Relaxed structures: In0.6875Al0.3125As/In0.1875Ga0.8125Sb on In0.75Al0.25As(001)

Each layer is strained to the substrate's lattice, and an alloy is one quasirandom cell.

A superlattice of the two layers (Al6As24Ga20In22Sb24), relaxed in r2SCAN:
96
Lattice="8.4584 0 0 0 8.4584 0 0 0 36.8982" pbc="T T T"
In 0.007 4.224 0.639
In 0.005 0.005 0.688
Al 4.225 0.007 0.673
In 4.225 4.225 0.669
As 2.23 0.006 2.134
As 6.229 0.016 2.115
As 2.108 4.226 2.189
As 6.353 4.214 2.169
In 2.153 2.114 3.726
In 6.307 2.114 3.721
In 2.156 6.347 3.711
In 6.308 6.346 3.665
As 8.456 2.105 5.218
As 8.439 6.357 5.169
As 4.232 2.218 5.333
As 4.255 6.241 5.286
Al 4.248 4.251 6.743
In 8.431 4.252 6.74
In 4.253 8.44 6.729
In 8.429 8.439 6.734
As 6.227 4.231 8.247
As 2.222 4.334 8.154
As 2.113 8.357 8.215
As 6.34 0.001 8.31
In 2.15 2.122 9.6
Al 6.307 2.116 9.604
Al 2.148 6.343 9.595
Al 6.31 6.344 9.599
As 0 6.323 10.858
As 8.356 2.134 10.953
As 4.23 6.45 10.978
As 4.333 2.011 11.072
In 4.249 4.254 12.447
In 8.439 8.432 12.441
In 8.436 4.256 12.475
Al 4.249 8.437 12.48
As 6.252 8.433 13.929
As 2.205 8.454 13.884
As 2.128 4.23 13.959
As 6.327 4.25 14.009
In 2.146 2.102 15.473
In 6.312 2.1 15.488
In 2.147 6.352 15.48
In 6.312 6.355 15.536
As 0.004 2.191 16.995
As 0.015 6.264 17.014
As 4.224 2.102 17.086
As 4.213 6.354 17.106
Ga 4.22 0.003 18.436
Ga 0.006 4.223 18.416
Ga 4.223 4.223 18.412
In 0.005 0.003 18.458
Sb 2.132 4.223 19.989
Sb 6.326 4.226 19.976
Sb 2.22 0.003 20.095
Sb 6.235 0 20.081
Ga 2.175 2.14 21.59
Ga 6.283 2.139 21.576
Ga 2.176 6.315 21.581
Ga 6.283 6.316 21.573
Sb 8.455 2.117 23.022
Sb 8.457 6.34 23.018
Sb 4.233 2.128 23.231
Sb 4.232 6.328 23.227
In 0 4.229 24.784
Ga 4.232 4.229 24.79
In 0 8.456 24.781
Ga 4.232 8.457 24.796
Sb 2.215 4.229 26.43
Sb 6.245 4.229 26.433
Sb 2.199 -0.001 26.457
Sb 6.261 -0.001 26.46
Ga 2.17 2.132 27.992
Ga 6.291 2.132 27.993
Ga 2.17 6.326 27.991
Ga 6.291 6.326 27.993
Sb 0.001 2.21 29.465
Sb 0.001 6.248 29.463
Sb 4.23 2.117 29.615
Sb 4.23 6.341 29.614
Ga 0.001 4.23 31.142
In 0.001 8.457 31.105
Ga 4.231 4.23 31.167
Ga 4.231 8.457 31.156
Sb 2.121 4.231 32.721
Sb 6.339 4.23 32.724
Sb 2.191 8.456 32.768
Sb 6.27 8.457 32.771
Ga 2.15 2.117 34.291
Ga 6.311 2.117 34.298
Ga 2.15 6.341 34.3
Ga 6.311 6.341 34.303
Sb 0.005 2.1 35.778
Sb 0.003 6.358 35.789
Sb 4.226 2.044 35.884
Sb 4.229 6.416 35.895
